Relaxed crystal structures

NiCuGa4 (I4/mcm), relaxed in r2SCAN:
{"group": "I4/mcm", "cell": {"a": 5.951, "c": 9.878}, "sites": [["Ni", "4a", 0, 0, 0.25], ["Cu", "4c", 0, 0, 0], ["Ga", "16l", 0.1596, 0.6596, 0.136]]}

Ni4Cu3 (I4/mmm), relaxed in r2SCAN:
{"group": "I4/mmm", "cell": {"a": 2.486, "c": 24.694}, "sites": [["Ni", "4e", 0, 0, 0.1403], ["Ni", "4e", 0, 0, 0.4271], ["Cu", "2a", 0, 0, 0], ["Cu", "4e", 0, 0, 0.287]]}

Ni4Cu3 (R-3m), relaxed in r2SCAN:
{"group": "R-3m", "cell": {"a": 2.483, "c": 42.795}, "sites": [["Cu", "3a", 0, 0, 0], ["Cu", "6c", 0, 0, 0.2844], ["Ni", "6c", 0, 0, 0.1434], ["Ni", "6c", 0, 0, 0.4303]]}

La2Ni15Cu2 (R-3m), relaxed in r2SCAN:
{"group": "R-3m", "cell": {"a": 8.367, "c": 12.068}, "sites": [["La", "6c", 0, 0, 0.3434], ["Ni", "9d", 0.5, 0, 0.5], ["Ni", "18f", 0.2884, 0, 0], ["Ni", "18h", 0.1642, 0.8358, 0.1776], ["Cu", "6c", 0, 0, 0.0973]]}

Ni5Cu3 (R-3m), relaxed in r2SCAN:
{"group": "R-3m", "cell": {"a": 2.481, "c": 48.764}, "sites": [["Cu", "3a", 0, 0, 0], ["Cu", "6c", 0, 0, 0.3762], ["Ni", "3b", 0, 0, 0.5], ["Ni", "6c", 0, 0, 0.1258], ["Ni", "6c", 0, 0, 0.2483]]}
